Relaxed structures from a DFT study of an O vacancy holding one H in amorphous In-Ga-Zn oxide (In:Ga:Zn = 10:1:1)

They can include metastable forms and reference structures, such as a clean host or a free molecule. Learned potentials proposed many of the starting structures, and made any amorphous part.

A periodic cell (Ga6HIn60O104Zn6, charge +1), relaxed in r2SCAN:
177
Lattice="13.3636 0 0 0 13.3636 0 0 0 13.3636" pbc="T T T"
O 0.459 1.871 0.015
In 4.214 12.643 0.011
In 6.362 10.005 0.148
In 4.26 3.324 0.192
In 10.666 3.637 0.279
O 3.44 8.147 0.265
O 0.923 6.131 0.581
In 8.15 6.423 0.647
O 11.159 1.596 0.872
O 4.307 5.504 0.912
O 1.468 9.948 0.9
O 2.281 13.069 0.873
In 7.617 3.302 1.082
O 12.514 4.189 1.07
O 4.571 10.665 1.239
Zn 8.281 12.59 1.191
O 6.677 8.165 1.267
O 2.548 3.104 1.381
O 10.014 9.744 1.465
In 2.698 6.73 1.594
In 13 9.378 1.615
O 7.928 1.17 1.799
O 5.651 2.858 1.816
O 7.381 11.009 1.766
O 4.718 0.049 1.931
In 12.97 2.241 1.97
O 7.114 5.138 1.97
O 10.111 12.703 2.025
O 9.601 3.388 2.223
In 2.745 1.196 2.329
O 12.264 7.627 2.268
In 2.887 10.012 2.386
In 9.925 1.312 2.631
Zn 5.179 4.664 2.616
In 13.046 5.727 2.572
In 8.243 9.15 2.589
O 8.83 7.083 2.683
Zn 5.518 7.884 2.845
In 6.157 1.091 2.944
O 12.571 10.961 2.868
O 3.65 8.122 3.028
In 5.589 11.334 2.976
In 10.539 11.007 3.111
O 0.819 1.145 3.252
O 1.633 6.316 3.341
O 0.371 3.85 3.448
Zn 10.679 7.477 3.352
O 11.549 2.11 3.782
O 1.447 9.346 3.833
O 6.454 9.399 3.842
O 11.359 5.744 3.906
O 5.557 6.173 3.86
O 3.641 11.334 3.854
O 4.008 3.709 4.003
In 7.665 5.897 3.959
O 9.879 9.12 4.101
O 6.689 12.638 4.078
In 10.472 3.953 4.189
O 3.471 1.016 4.341
In 2.183 4.548 4.319
In 0.224 10.746 4.623
O 8.426 4.119 4.677
H 9.392 0.818 4.912
O 6.149 1.729 4.908
In 0.084 2.312 4.916
In 2.541 7.889 4.915
Ga 3.053 12.689 4.936
O 10.32 11.519 5.112
Ga 4.436 2.46 5.303
O 1.277 12.324 5.428
O 3.081 5.962 5.733
In 5.157 5.874 5.949
O 7.003 6.968 5.917
In 6.329 9.018 5.903
In 7.454 2.913 6.038
O 12.428 9.836 6.016
Ga 9.693 12.97 5.961
O 1.311 3.72 6.091
In 10.289 9.59 6.14
In 6.256 12.776 6.073
O 11.317 3.702 6.154
O 5.636 3.841 6.331
O 0.931 7.414 6.266
O 4.168 8.767 6.257
O 4.091 12.508 6.454
O 13.339 1.368 6.789
Ga 12.872 8.293 6.916
O 8.316 9.103 6.882
O 8.185 12.55 6.936
O 3.627 2.244 6.984
O 11.134 7.584 6.999
O 6.08 10.783 7.04
In 11.218 1.98 7.263
O 8.987 5.354 7.338
In 1.601 5.681 7.341
O 8.834 2.313 7.448
In 11.15 5.487 7.378
In 0.678 12.66 7.382
O 10.832 13.347 7.363
In 3.929 10.556 7.531
O 6.187 0.927 7.564
In 1.599 2.505 7.864
In 8.103 7.126 7.912
O 5.075 5.763 8.023
O 1.849 10.841 8.104
In 4.213 0.506 8.203
O 13.1 5.156 8.183
O 10.336 10.383 8.184
In 8.086 10.782 8.184
In 4.665 3.715 8.316
O 2.078 0.422 8.497
In 7.959 0.745 8.743
O 2.596 4.288 8.74
O 13.047 8.752 8.682
O 2.397 6.977 8.879
In 8.694 3.936 8.954
O 6.54 7.948 9.012
In 4.534 7.408 9.09
O 11.683 2.273 9.219
O 13.029 12.519 9.179
O 4.139 12.051 9.261
In 11.001 12.111 9.319
O 10.658 4.883 9.44
In 1.597 8.897 9.4
O 3.804 9.35 9.399
O 6.413 3.467 9.534
In 11.151 8.859 9.522
O 8.98 12.409 9.539
O 4.139 2.032 9.719
O 9.231 7.988 9.716
O 0.817 2.536 9.915
In 12.598 4.129 9.996
O 7.026 10.552 9.96
In 2.093 12.005 10.03
O 8.11 5.59 10.065
Zn 13.111 0.88 10.164
O 8.841 2.188 10.168
O 6.723 0.228 10.384
In 2.388 5.568 10.567
Ga 10.554 2.012 10.696
In 5.032 10.77 10.659
In 7.428 8.525 10.831
O 4.477 6.114 10.917
In 9.901 6.236 10.942
O 11.73 7.258 10.861
O 1.07 10.36 10.92
In 6.403 5.009 11.021
O 11.063 10.464 10.995
O 11.319 0.359 11.076
In 5.822 1.877 11.055
In 2.541 1.977 11.065
O 1.413 0.192 11.325
In 7.877 12.024 11.331
O 0.439 5.137 11.421
O 1.712 7.748 11.357
O 11.319 3.361 11.689
O 5.506 8.989 11.817
Zn 12.801 10.697 11.868
O 3.349 11.31 11.873
O 2.785 3.882 11.991
In 13.271 7.121 12.239
O 6.91 6.663 12.256
O 8.256 9.851 12.301
O 4.179 1.327 12.436
O 6.011 11.82 12.429
O 6.113 3.462 12.451
In 2.39 9.51 12.45
In 4.971 7.104 12.817
O 9.68 7.209 12.814
In 10.231 9.243 12.804
O 9.024 12.846 12.811
O 12.408 9.027 12.989
Ga 0.889 0.071 13.129
O 8.832 4.461 13.132
O 12.837 12.224 13.127
In 11.008 13.177 13.15
In 1.03 4.006 13.271

A periodic cell (Ga6HIn60O104Zn6, charge +1), relaxed in HSE06:
177
Lattice="13.3636 0 0 0 13.3636 0 0 0 13.3636" pbc="T T T"
O 0.452 1.878 0.014
In 6.372 10.007 0.149
In 4.273 3.308 0.181
In 10.676 3.615 0.286
O 3.43 8.133 0.251
O 0.925 6.115 0.561
In 8.138 6.411 0.65
O 2.288 13.072 0.837
O 11.162 1.586 0.885
O 4.295 5.504 0.913
O 1.474 9.924 0.923
O 12.521 4.176 1.065
In 7.664 3.296 1.191
O 4.578 10.66 1.243
Zn 8.311 12.586 1.207
O 2.571 3.066 1.348
O 6.692 8.181 1.279
O 10.002 9.741 1.476
In 2.692 6.725 1.584
In 13.001 9.367 1.612
O 5.677 2.86 1.807
O 7.378 11.01 1.772
O 4.715 0.073 1.9
O 7.944 1.159 1.853
In 12.976 2.243 1.966
O 7.125 5.145 1.998
O 10.124 12.695 2.056
In 2.752 1.176 2.305
O 9.628 3.349 2.272
O 12.288 7.62 2.268
In 2.896 10.004 2.394
Zn 5.175 4.667 2.61
In 13.05 5.712 2.562
In 8.242 9.15 2.59
In 9.957 1.288 2.664
O 8.823 7.092 2.689
Zn 5.513 7.889 2.844
In 6.146 1.083 2.941
O 12.571 10.919 2.886
O 3.639 8.112 3.021
In 5.592 11.323 2.97
In 10.547 10.995 3.12
O 0.827 1.129 3.216
O 1.628 6.303 3.319
Zn 10.685 7.473 3.333
O 0.392 3.833 3.438
O 11.575 2.11 3.808
O 6.456 9.405 3.847
O 3.64 11.356 3.821
O 11.365 5.724 3.862
O 5.568 6.177 3.869
O 1.48 9.364 3.866
O 3.992 3.725 4.009
In 7.664 5.921 3.964
O 9.88 9.122 4.105
O 6.619 12.645 4.098
In 10.489 3.95 4.207
O 3.458 1.012 4.33
In 2.175 4.562 4.327
In 0.226 10.731 4.634
O 8.448 4.178 4.699
H 9.384 0.818 4.895
O 6.15 1.777 4.876
In 0.138 2.271 4.885
In 2.543 7.898 4.923
Ga 3.054 12.683 4.929
O 10.323 11.519 5.116
Ga 4.431 2.462 5.286
O 1.278 12.305 5.437
O 3.069 5.978 5.727
In 5.146 5.874 5.942
O 6.973 6.994 5.933
In 6.311 9.027 5.895
In 7.45 2.947 6.002
O 12.428 9.833 6.019
Ga 9.682 12.968 5.956
O 1.314 3.704 6.076
In 10.292 9.595 6.14
In 6.244 12.733 6.093
O 11.256 3.73 6.19
O 4.153 8.803 6.234
O 5.636 3.856 6.332
O 0.945 7.432 6.288
O 4.075 12.483 6.454
O 13.349 1.366 6.764
Ga 12.872 8.296 6.927
O 8.312 9.118 6.886
O 8.178 12.525 6.921
O 3.637 2.241 6.974
O 11.144 7.58 6.98
O 6.069 10.763 7.054
In 11.253 1.994 7.25
In 1.604 5.697 7.35
O 10.784 0.032 7.364
O 8.77 2.34 7.437
O 8.98 5.403 7.39
In 11.143 5.503 7.404
In 0.704 12.652 7.388
In 3.917 10.547 7.54
O 6.169 0.863 7.569
In 1.611 2.506 7.845
In 8.101 7.173 7.901
O 5.003 5.777 7.998
O 1.856 10.846 8.136
In 4.203 0.495 8.194
O 13.105 5.163 8.172
O 10.332 10.385 8.185
In 8.088 10.789 8.187
In 4.662 3.722 8.299
O 2.081 0.422 8.487
In 7.955 0.76 8.729
O 2.595 4.287 8.72
O 13.04 8.751 8.694
In 8.688 3.952 8.95
O 2.379 6.974 8.912
In 4.526 7.395 9.112
O 6.545 7.875 9.074
O 12.992 12.536 9.133
O 11.701 2.294 9.203
O 4.145 12.045 9.273
In 10.982 12.122 9.301
O 10.68 4.893 9.443
In 1.585 8.896 9.426
O 3.809 9.336 9.391
O 6.388 3.497 9.521
In 11.15 8.88 9.539
O 8.967 12.417 9.527
O 4.133 2.027 9.696
O 9.237 7.984 9.715
O 0.832 2.537 9.889
In 12.613 4.135 9.981
O 7.035 10.546 9.961
In 2.121 11.998 10.045
Zn 13.115 0.882 10.133
O 8.863 2.2 10.124
O 8.147 5.527 10.16
O 6.759 0.27 10.401
In 2.389 5.535 10.552
Ga 10.564 2.039 10.67
In 5.04 10.747 10.658
In 7.439 8.523 10.848
O 4.459 6.109 10.919
In 9.921 6.25 10.932
O 11.728 7.284 10.886
O 1.073 10.381 10.929
In 5.802 1.892 11.031
In 2.547 1.973 11.043
In 6.396 5.008 11.031
O 11.06 10.468 10.991
O 11.31 0.383 11.058
O 1.419 0.195 11.305
In 7.87 12.044 11.324
O 0.449 5.141 11.402
O 1.696 7.785 11.371
O 11.313 3.371 11.689
O 5.521 8.986 11.825
Zn 12.791 10.702 11.872
O 3.364 11.288 11.874
O 2.771 3.865 11.98
In 13.281 7.121 12.232
O 6.881 6.647 12.285
O 8.261 9.834 12.304
O 4.175 1.314 12.406
O 6.064 3.463 12.41
O 6.013 11.808 12.416
In 2.38 9.519 12.467
In 4.951 7.101 12.804
O 9.656 7.199 12.81
In 10.223 9.226 12.825
O 9.043 12.8 12.815
O 12.395 9.032 13
Ga 0.891 0.085 13.11
O 12.829 12.255 13.107
In 11.009 13.204 13.118
O 8.833 4.421 13.218
In 1.039 3.997 13.263
In 4.221 12.644 13.359

A periodic cell (Ga6HIn60O104Zn6, net moment 1 μB), relaxed in r2SCAN:
177
Lattice="13.3636 0 0 0 13.3636 0 0 0 13.3636" pbc="T T T"
In 4.231 3.336 0.204
In 10.666 3.613 0.217
In 6.363 10.024 0.155
O 3.43 8.156 0.262
O 0.914 6.128 0.543
In 8.135 6.452 0.657
O 2.325 13.066 0.776
O 11.18 1.614 0.878
O 4.293 5.5 0.898
O 1.455 9.968 0.906
In 7.568 3.325 1.026
O 12.512 4.215 1.04
Zn 8.306 12.586 1.22
O 6.685 8.189 1.28
O 4.587 10.656 1.268
O 2.5 3.08 1.392
O 10.091 9.773 1.505
In 2.692 6.732 1.573
In 12.937 9.523 1.583
O 7.935 1.187 1.793
O 5.633 2.862 1.828
O 7.387 11.019 1.786
O 4.748 0.045 1.921
In 13.018 2.351 1.966
O 7.094 5.161 1.955
O 10.123 12.711 2.082
O 9.582 3.383 2.186
In 2.806 1.145 2.259
O 12.371 7.75 2.351
In 2.876 10.019 2.376
In 13.063 5.781 2.491
In 9.936 1.328 2.611
Zn 5.171 4.676 2.614
In 8.255 9.193 2.599
O 8.824 7.122 2.682
O 0.773 0.864 2.831
Zn 5.498 7.931 2.831
In 6.179 1.1 2.946
O 3.633 8.124 3.007
O 12.6 11.013 3.01
In 5.57 11.355 2.996
In 10.54 11.037 3.208
O 1.636 6.267 3.307
Zn 10.705 7.549 3.289
O 0.313 3.834 3.546
O 11.318 5.748 3.668
O 11.614 2.046 3.761
O 5.481 6.202 3.846
O 6.448 9.42 3.85
O 3.585 11.374 3.826
In 7.579 6.015 3.947
O 1.502 9.311 3.866
O 3.976 3.674 3.954
In 10.239 4.091 4.064
O 9.873 9.126 4.127
O 6.693 12.647 4.087
O 3.353 1.009 4.326
In 2.18 4.517 4.308
In 12.967 0.293 4.389
O 8.234 4.172 4.586
In 0.241 10.544 4.767
O 6.099 1.721 4.914
In 2.579 7.875 4.924
Ga 2.989 12.682 4.968
H 9.62 0.888 5.122
O 10.171 11.512 5.18
Ga 4.384 2.439 5.268
In 12.848 3.237 5.434
O 1.152 12.321 5.425
O 3.08 5.976 5.717
O 6.985 7.002 5.888
In 6.343 9.062 5.915
In 7.372 2.981 6.023
O 11.075 3.998 5.979
In 5.144 5.916 5.968
O 12.363 9.807 6.138
In 6.324 12.792 6.095
Ga 9.934 13.048 6.149
O 0.151 1.43 6.212
O 1.306 3.934 6.192
O 4.207 8.757 6.249
In 10.238 9.596 6.195
O 5.529 3.86 6.297
O 0.91 7.455 6.268
O 4.078 12.453 6.418
O 3.586 2.242 6.948
O 8.281 9.114 6.928
O 11.067 7.596 7.031
Ga 12.828 8.245 7
O 8.303 12.665 7.009
O 6.113 10.832 7.058
O 8.899 5.373 7.34
In 0.109 12.941 7.326
In 11.047 5.521 7.428
In 1.597 5.75 7.372
O 11.322 12.979 7.363
O 8.564 2.368 7.496
In 3.903 10.53 7.536
O 6.083 0.836 7.606
In 1.622 2.5 7.803
In 8.073 7.135 7.947
O 5.125 5.77 8.038
In 4.089 0.457 8.136
O 13.045 5.167 8.112
O 1.838 10.624 8.064
In 8.098 10.844 8.212
O 1.887 0.374 8.262
In 4.644 3.709 8.31
O 10.287 10.336 8.268
O 2.621 4.322 8.722
In 7.908 0.781 8.758
O 13.018 8.625 8.773
In 8.718 3.901 8.937
O 2.423 6.993 8.884
O 6.544 7.971 9.04
In 4.558 7.398 9.12
O 11.79 2.193 9.176
O 3.999 12.053 9.254
O 13.111 12.422 9.326
O 10.636 4.883 9.448
In 1.612 8.898 9.386
O 3.876 9.337 9.417
In 11.021 12.087 9.378
O 6.311 3.451 9.593
In 11.114 8.829 9.572
O 8.995 12.448 9.567
O 4.067 1.957 9.669
O 0.911 2.553 9.844
O 9.205 7.944 9.771
In 1.893 11.999 9.831
In 12.587 4.051 9.898
O 7.011 10.59 9.981
Zn 13.09 0.931 10.119
O 8.102 5.521 10.088
O 8.843 2.184 10.192
O 6.705 0.232 10.412
Ga 10.599 1.992 10.565
In 2.39 5.556 10.554
In 4.997 10.798 10.644
O 4.473 6.108 10.931
O 11.675 7.237 10.919
In 7.426 8.563 10.85
O 1.07 10.347 10.925
In 5.761 1.875 11.035
In 9.866 6.184 10.996
O 11.051 10.454 11.03
O 11.297 0.322 11.072
In 2.533 1.957 11.076
In 6.396 4.992 11.051
O 1.41 0.183 11.277
O 0.42 5.124 11.348
In 7.884 12.06 11.345
O 1.727 7.736 11.355
O 11.309 3.345 11.65
O 5.518 9.005 11.833
Zn 12.807 10.718 11.856
O 3.376 11.278 11.902
O 2.791 3.884 11.985
In 13.274 7.125 12.201
O 6.903 6.664 12.263
O 8.263 9.868 12.33
O 4.174 1.352 12.446
In 2.381 9.527 12.445
O 6.032 11.838 12.448
O 6.119 3.447 12.492
In 4.963 7.125 12.803
In 10.234 9.256 12.822
O 9.046 12.823 12.849
O 9.673 7.225 12.853
O 12.411 9.039 12.982
Ga 0.894 0.09 13.09
O 8.839 4.491 13.129
In 11.028 13.215 13.123
In 0.991 4.008 13.174
O 12.847 12.226 13.153
O 0.446 1.901 13.299
In 4.233 12.627 13.34

A periodic cell (Ga6HIn60O104Zn6, net moment 1 μB), relaxed in HSE06:
177
Lattice="13.3636 0 0 0 13.3636 0 0 0 13.3636" pbc="T T T"
In 4.237 3.317 0.198
In 10.667 3.594 0.227
O 3.423 8.133 0.248
In 6.367 10.024 0.156
O 0.908 6.11 0.523
In 8.126 6.434 0.663
O 2.327 13.074 0.749
O 11.165 1.602 0.876
O 4.275 5.491 0.901
O 1.464 9.938 0.932
O 12.514 4.196 1.04
In 7.574 3.313 1.078
Zn 8.325 12.576 1.223
O 6.688 8.2 1.288
O 4.595 10.639 1.284
O 2.517 3.04 1.363
O 10.056 9.759 1.512
In 2.682 6.725 1.561
In 12.95 9.49 1.586
O 7.931 1.18 1.818
O 5.635 2.859 1.83
O 7.378 11.017 1.791
O 4.742 0.054 1.897
In 13.014 2.345 1.966
O 7.096 5.155 1.975
O 10.11 12.701 2.124
In 2.8 1.127 2.248
O 9.586 3.346 2.231
O 12.369 7.727 2.33
In 2.881 10.016 2.394
In 13.057 5.766 2.478
In 9.944 1.309 2.622
Zn 5.157 4.679 2.609
In 8.242 9.186 2.596
O 8.803 7.121 2.683
O 0.771 0.868 2.821
Zn 5.481 7.94 2.827
In 6.165 1.089 2.939
O 3.611 8.117 3.005
O 12.581 10.957 2.998
In 5.572 11.347 2.994
In 10.535 11.016 3.209
O 1.62 6.256 3.274
Zn 10.697 7.543 3.269
O 0.321 3.834 3.551
O 11.308 5.733 3.624
O 11.626 2.037 3.756
O 5.488 6.208 3.85
O 3.586 11.394 3.807
In 7.57 6.026 3.946
O 1.523 9.35 3.911
O 6.446 9.423 3.853
O 3.949 3.694 3.967
In 10.241 4.097 4.073
O 9.864 9.117 4.126
O 6.633 12.655 4.108
O 3.354 1 4.314
In 2.169 4.549 4.318
In 12.974 0.319 4.385
O 8.258 4.228 4.631
In 0.227 10.575 4.76
O 6.091 1.763 4.879
In 2.585 7.91 4.946
Ga 2.99 12.677 4.972
H 9.631 0.88 5.115
O 10.158 11.489 5.178
Ga 4.37 2.439 5.251
In 12.862 3.26 5.428
O 1.148 12.332 5.433
O 3.072 6.007 5.704
O 6.964 7.018 5.896
In 6.337 9.067 5.906
In 7.352 2.997 5.992
O 11.107 4.042 5.968
In 5.133 5.918 5.957
O 12.366 9.811 6.121
In 6.318 12.755 6.114
Ga 9.93 13.026 6.136
O 0.148 1.459 6.196
O 1.311 3.954 6.2
O 4.205 8.794 6.226
In 10.245 9.588 6.189
O 5.523 3.873 6.299
O 0.932 7.479 6.298
O 4.067 12.428 6.426
O 3.597 2.236 6.941
O 8.281 9.124 6.928
O 11.093 7.602 7.004
Ga 12.842 8.272 7.007
O 8.302 12.659 7.007
O 6.116 10.815 7.064
In 0.076 13 7.309
O 8.93 5.423 7.382
In 11.072 5.545 7.432
In 1.609 5.769 7.381
O 11.308 12.986 7.359
O 8.502 2.403 7.49
O 6.074 0.788 7.609
In 3.902 10.516 7.551
In 1.649 2.514 7.797
In 8.087 7.177 7.928
O 5.061 5.785 8.01
In 4.081 0.441 8.13
O 13.063 5.19 8.117
O 1.859 10.582 8.094
O 1.875 0.379 8.234
In 8.105 10.851 8.215
In 4.647 3.718 8.298
O 10.284 10.334 8.265
In 7.908 0.792 8.746
O 2.633 4.324 8.711
O 13.012 8.64 8.784
In 8.751 3.92 8.925
O 2.415 6.985 8.925
In 4.564 7.379 9.149
O 6.564 7.89 9.096
O 11.819 2.221 9.179
O 3.98 12.047 9.27
O 13.1 12.441 9.293
O 10.669 4.898 9.439
In 1.606 8.89 9.416
O 3.909 9.318 9.411
In 11.015 12.088 9.366
O 4.061 1.94 9.648
O 6.265 3.474 9.609
In 11.118 8.845 9.588
O 8.99 12.448 9.559
O 0.936 2.56 9.825
O 9.218 7.94 9.768
In 1.865 11.999 9.791
In 12.607 4.065 9.886
O 7.013 10.588 9.977
Zn 13.101 0.943 10.109
O 8.873 2.192 10.137
O 8.146 5.448 10.171
O 6.745 0.274 10.427
Ga 10.615 2.019 10.549
In 2.402 5.52 10.545
In 4.995 10.776 10.645
O 4.466 6.094 10.94
O 11.679 7.258 10.944
In 7.44 8.569 10.857
O 1.085 10.376 10.936
O 11.291 0.342 11.047
In 5.744 1.882 11.021
In 9.888 6.199 10.982
O 11.059 10.456 11.024
In 2.544 1.946 11.056
In 6.409 4.975 11.081
O 1.415 0.187 11.258
O 0.44 5.123 11.336
In 7.878 12.074 11.338
O 1.709 7.776 11.372
O 11.297 3.362 11.655
O 5.542 8.994 11.841
Zn 12.807 10.717 11.864
O 3.414 11.241 11.937
O 2.783 3.86 11.98
In 13.285 7.121 12.197
O 6.88 6.634 12.296
O 8.271 9.85 12.327
O 4.175 1.341 12.422
O 6.041 11.831 12.443
O 6.104 3.428 12.49
In 2.377 9.534 12.465
In 4.953 7.119 12.795
O 9.65 7.212 12.846
In 10.227 9.236 12.842
O 9.067 12.779 12.846
O 12.397 9.046 12.995
Ga 0.897 0.103 13.072
O 12.838 12.258 13.127
In 11.028 13.237 13.083
In 0.994 3.994 13.167
O 8.838 4.453 13.203
O 0.433 1.906 13.299
In 4.239 12.623 13.333

A periodic cell (Ga6HIn60O104Zn6, charge -1), relaxed in r2SCAN:
177
Lattice="13.3636 0 0 0 13.3636 0 0 0 13.3636" pbc="T T T"
In 4.231 12.601 0.029
In 10.751 3.574 0.139
O 3.458 8.174 0.228
In 6.494 10.118 0.204
In 4.191 3.296 0.26
O 0.933 6.193 0.536
In 8.215 6.4 0.613
O 2.266 12.966 0.735
O 11.527 1.696 0.751
O 12.609 4.23 0.973
O 4.207 5.482 0.958
O 1.46 9.818 0.964
In 7.481 3.139 1.101
O 6.739 8.219 1.293
O 4.672 10.641 1.341
O 2.405 3.02 1.416
Zn 8.513 12.817 1.434
O 10.082 9.627 1.492
In 2.685 6.818 1.584
In 12.933 9.349 1.623
O 7.69 1.152 1.756
O 9.456 3.507 1.762
In 13.089 2.405 1.948
O 5.487 2.866 1.906
O 7.115 5.073 1.882
O 7.555 11.071 1.873
O 4.59 0.058 1.962
O 10.464 12.723 2.102
In 2.667 1.048 2.261
O 12.257 7.589 2.339
In 2.89 10.085 2.419
In 13.091 5.72 2.489
Zn 5.169 4.71 2.583
O 8.861 6.99 2.64
In 8.279 9.083 2.606
O 0.595 0.744 2.724
Zn 5.517 7.925 2.812
In 6.064 1.051 2.979
O 3.656 8.174 3.029
O 12.539 10.871 2.953
In 10.465 10.906 3.135
In 5.675 11.268 3.061
O 1.629 6.362 3.327
O 0.5 3.867 3.425
Zn 10.688 7.285 3.415
In 12.12 0.031 3.601
O 11.688 2.219 3.747
In 10.194 3.698 3.683
O 11.333 5.443 3.736
O 5.563 6.204 3.824
In 7.633 5.855 3.897
O 1.504 9.407 3.931
O 6.498 9.365 3.88
O 3.654 11.389 3.883
O 4.079 3.799 4.107
O 9.905 8.944 4.122
O 6.657 12.639 4.154
O 3.288 1.065 4.345
In 2.269 4.632 4.306
O 8.317 3.999 4.525
In 0.209 10.713 4.741
O 6.054 1.681 4.96
In 2.592 7.952 4.958
Ga 3.001 12.711 4.991
H 9.367 0.899 5.144
O 9.873 11.351 5.094
In 12.928 3.258 5.193
Ga 4.363 2.434 5.303
O 1.219 12.369 5.453
O 3.124 6.048 5.746
In 5.18 5.839 5.949
O 7.016 6.921 5.905
In 6.358 8.991 5.935
Ga 9.651 12.919 5.941
In 7.426 2.879 6.013
O 11.082 3.741 6.088
O 1.311 3.986 6.11
O 12.324 9.832 6.075
In 6.239 12.782 6.146
In 10.198 9.492 6.166
O 0.911 7.45 6.253
O 4.226 8.759 6.269
O 5.651 3.824 6.394
O 4.09 12.504 6.461
O 13.156 1.779 6.706
O 11.105 7.529 6.913
Ga 12.832 8.283 6.932
O 3.56 2.297 6.982
O 8.267 9.056 6.951
O 6.092 10.784 7.064
O 8.188 12.612 7.057
In 0.082 13.087 7.061
In 10.96 1.976 7.216
O 11.055 13.246 7.174
O 8.872 5.273 7.345
In 11.021 5.484 7.401
In 1.577 5.759 7.364
O 8.759 2.291 7.485
O 6.081 0.917 7.636
In 3.95 10.516 7.561
In 1.547 2.562 7.828
O 5.132 5.765 8.049
In 8.007 7.042 8.002
O 1.873 10.518 8.004
O 13.016 5.114 8.112
O 1.866 0.391 8.155
In 4.052 0.497 8.187
O 10.291 10.357 8.223
In 8.074 10.782 8.229
In 4.62 3.708 8.339
O 2.569 4.321 8.73
O 13.008 8.573 8.734
In 7.855 0.737 8.798
O 2.439 6.987 8.872
In 8.651 3.916 9.017
O 13.01 12.483 9.024
O 11.577 2.191 9.129
In 4.604 7.409 9.137
O 6.579 8.009 9.127
O 3.989 12.042 9.257
O 10.592 4.884 9.449
In 1.615 8.868 9.38
In 11 12.041 9.394
O 3.894 9.329 9.475
O 6.295 3.383 9.618
O 9.244 7.923 9.637
In 11.13 8.784 9.555
In 1.819 11.976 9.61
O 9.008 12.487 9.604
O 3.962 1.978 9.738
O 0.756 2.516 9.832
In 12.545 4.075 9.941
O 7.983 5.582 10.043
O 7.032 10.635 10.004
Zn 13.094 0.844 10.149
O 8.807 2.166 10.204
O 6.662 0.222 10.437
In 2.405 5.586 10.557
Ga 10.537 1.878 10.653
In 5.026 10.781 10.689
O 4.467 6.135 10.922
In 7.607 8.651 10.912
O 1.068 10.372 10.86
O 11.602 7.233 11.014
O 11.111 10.439 10.964
O 1.412 0.033 11.116
O 11.358 0.264 11.059
In 5.661 1.819 11.093
In 6.322 4.922 11.069
In 9.791 6.17 11.057
In 2.381 1.963 11.178
O 0.433 5.141 11.339
O 1.691 7.754 11.342
In 7.918 12.173 11.444
O 11.389 3.216 11.575
O 5.725 8.981 11.902
Zn 12.84 10.711 11.87
O 2.858 3.944 11.981
O 3.443 11.189 11.99
In 13.259 7.118 12.21
O 8.332 10.229 12.315
In 2.342 9.524 12.445
O 4.104 1.341 12.493
O 6.768 6.319 12.479
O 9.061 7.71 12.451
O 6.022 11.889 12.479
O 6.194 3.33 12.557
O 0.809 1.925 12.815
O 9.438 5.051 12.827
In 4.989 7.147 12.825
In 10.224 9.407 12.785
O 9.085 13.029 12.931
Ga 0.928 0.043 12.956
O 12.391 9.045 12.99
O 12.872 12.224 13.099
In 1.065 4.058 13.17
In 11.075 13.249 13.315
